Ca3W2N6 (I4/mmm)

The starting structure is a guess, made by putting other elements into another crystal's structure, and relaxing or resizing it with learned potentials.

Structure relaxed by r2SCAN in our DFT code. Relaxed separately: PBEsol (our DFT code) and the machine-learned potential MACE-MPA-0.

Computing times, on virtual CPUs of a shared AMD EPYC server
Method | k-points | One run
r2SCAN (our DFT code) | 8×8×8 | 58 s on 1 CPU
r2SCAN (VASP) | 8×8×8 | not given
PBEsol (our DFT code) | 8×8×8 | 50 s on 1 CPU
r2SCAN+SOC (our DFT code) | 8×8×8 | 77 s on 2 CPUs
HSE06 (our DFT code) | 8×8×8 | 86 s on 8 CPUs
HISS+SOC (our DFT code) | 5×5×5 | 3.4 min on 8 CPUs
MACE-MPA-0 | n/a | under 1 s on 1 CPU
One run is the wall time to compute the 11-atom cell from scratch, at fixed geometry with those k-points, plus any analysis of its bands, orbitals and charges, which differs between methods.

The density of states is a broadened average over interpolated bands, and can be 20% or more from the value at the Fermi level itself.

The crystal is tetragonal, I4/mmm (No. 139), with a = 3.885 Å, c = 19.675 Å. Its sites are N 8g (0, 1/2, 0.0835), 4e (0, 0, 0.3042); Ca 2a (0, 0, 0), 4e (0, 0, 0.1823); W 4e (0, 0, 0.3960).

Property | r2SCAN | PBEsol | MACE-MPA-0
Formation energy (eV/atom) | −1.103 | −1.028 | −0.970
Volume per atom (Å³) | 13.50 | 13.31 | 13.91
Bulk modulus (GPa) | n/a | 150 | n/a
Density of states within 0.4 eV of E_F (states/eV per atom) | 0.08 | 0.09 | n/a
Shear modulus (GPa) | n/a | 71 | n/a
Debye temperature from elasticity (K) | n/a | 463 | n/a
Highest phonon at Γ (cm⁻¹) | n/a | 923 | 902

It has no band gap in r2SCAN, and the states at the Fermi level are mainly N p. It has none in HSE06 either.

At 0 K, PBEsol finds no imaginary vibration at the zone centre, though MACE-MPA-0 finds it unstable against strain.